Relaxed crystal structures

MnCrTe2 (Pmma), relaxed in PBE:
{"group": "Pmma", "cell": {"a": 6.182, "b": 4.184, "c": 7.134}, "sites": [["Cr", "2a", 0, 0, 0], ["Mn", "2d", 0, 0.5, 0.5], ["Te", "2e", 0.25, 0, 0.3313], ["Te", "2f", 0.25, 0.5, 0.837]]}

KCrTe2 (P-3m1), relaxed in PBE:
{"group": "P-3m1", "cell": {"a": 4.148, "c": 8.039}, "sites": [["Cr", "1a", 0, 0, 0], ["K", "1b", 0, 0, 0.5], ["Te", "2d", "1/3", "2/3", 0.1776]]}

KCr3Te3 (P63/m), relaxed in PBE:
{"group": "P6_3/m", "cell": {"a": 9.756, "c": 4.277}, "sites": [["K", "2d", "2/3", "1/3", 0.25], ["Cr", "6h", 0.1523, 0.0221, 0.25], ["Te", "6h", 0.2929, 0.3412, 0.25]]}

KCr2Te2 (I4/mmm), relaxed in PBE:
{"group": "I4/mmm", "cell": {"a": 4.221, "c": 15.448}, "sites": [["K", "2a", 0, 0, 0], ["Cr", "4d", 0, 0.5, 0.25], ["Te", "4e", 0, 0, 0.361]]}

Cs2CrTe2 (Ibam), relaxed in PBE:
{"group": "Ibam", "cell": {"a": 7.962, "b": 15.485, "c": 7.28}, "sites": [["Cr", "4a", 0, 0, 0.25], ["Te", "8j", 0.1701, 0.0997, 0], ["Cs", "8j", 0.1711, 0.3561, 0]]}

KMnCr2Te3 (P21/m), relaxed in PBE:
{"group": "P2_1/m", "cell": {"a": 9.67, "b": 4.307, "c": 9.788, "beta": 120.1}, "sites": [["K", "2e", 0.3327, 0.25, 0.6663], ["Mn", "2e", 0.0248, 0.25, 0.1617], ["Cr", "2e", 0.1277, 0.25, -0.0236], ["Cr", "2e", -0.1508, 0.25, -0.1276], ["Te", "2e", 0.3384, 0.25, 0.2902], ["Te", "2e", -0.0511, 0.25, -0.3409], ["Te", "2e", -0.2865, 0.25, 0.0549]]}

KMnCr2Te3 (Pm), relaxed in PBE:
{"group": "Pm", "cell": {"a": 9.693, "b": 4.319, "c": 9.717, "beta": 119.74}, "sites": [["K", "1a", 0.3333, 0, 0.6667], ["K", "1b", 0.6666, 0.5, 0.334], ["Mn", "1a", 0.0233, 0, 0.1577], ["Cr", "1a", 0.1266, 0, -0.0263], ["Cr", "1a", -0.153, 0, -0.1319], ["Mn", "1b", 0.1597, 0.5, 0.133], ["Cr", "1b", -0.0248, 0.5, -0.1556], ["Cr", "1b", -0.1285, 0.5, 0.0203], ["Te", "1a", 0.3352, 0, 0.287], ["Te", "1a", -0.0515, 0, -0.3458], ["Te", "1a", -0.2866, 0, 0.0529], ["Te", "1b", -0.3439, 0.5, -0.2934], ["Te", "1b", 0.0539, 0.5, 0.3368], ["Te", "1b", 0.2905, 0.5, -0.0498]]}

KFeCr2Te3 (P21/m), relaxed in PBE:
{"group": "P2_1/m", "cell": {"a": 9.719, "b": 4.327, "c": 9.71, "beta": 119.9}, "sites": [["K", "2e", 0.3369, 0.25, 0.6695], ["Fe", "2e", 0.0228, 0.25, 0.1579], ["Cr", "2e", 0.1257, 0.25, -0.0265], ["Cr", "2e", -0.1491, 0.25, -0.1308], ["Te", "2e", 0.3386, 0.25, 0.2901], ["Te", "2e", -0.0493, 0.25, -0.3409], ["Te", "2e", -0.2903, 0.25, 0.0491]]}

CrTe2 (P-3m1), relaxed in PBE:
{"group": "P-3m1", "cell": {"a": 3.83, "c": 6.214}, "sites": [["Cr", "1a", 0, 0, 0], ["Te", "2d", "1/3", "2/3", 0.2492]]}

Cr2WTe6 (P21/m), relaxed in PBE:
{"group": "P2_1/m", "cell": {"a": 6.32, "b": 3.535, "c": 23.5, "beta": 90.39}, "sites": [["W", "2e", 0.1779, 0.25, 0.0045], ["Te", "2e", 0.0833, 0.75, 0.0889], ["Te", "2e", 0.5748, 0.25, 0.0625], ["Te", "2e", 0.2514, 0.25, 0.2645], ["Te", "2e", 0.7511, 0.75, 0.2643], ["Cr", "2e", 0.5821, 0.25, 0.3378], ["Cr", "2e", 0.0813, 0.75, 0.3378], ["Te", "2e", 0.9121, 0.25, 0.4113], ["Te", "2e", 0.4119, 0.75, 0.4112]]}

FeCr2Te4 (C2/m), relaxed in PBE:
{"group": "I2/m", "cell": {"a": 6.774, "b": 3.906, "c": 12.059, "beta": 90.71}, "sites": [["Fe", "2a", 0, 0, 0], ["Cr", "4i", -0.0273, 0, 0.2546], ["Te", "4i", 0.3367, 0, 0.366], ["Te", "4i", 0.3354, 0, 0.8877]]}
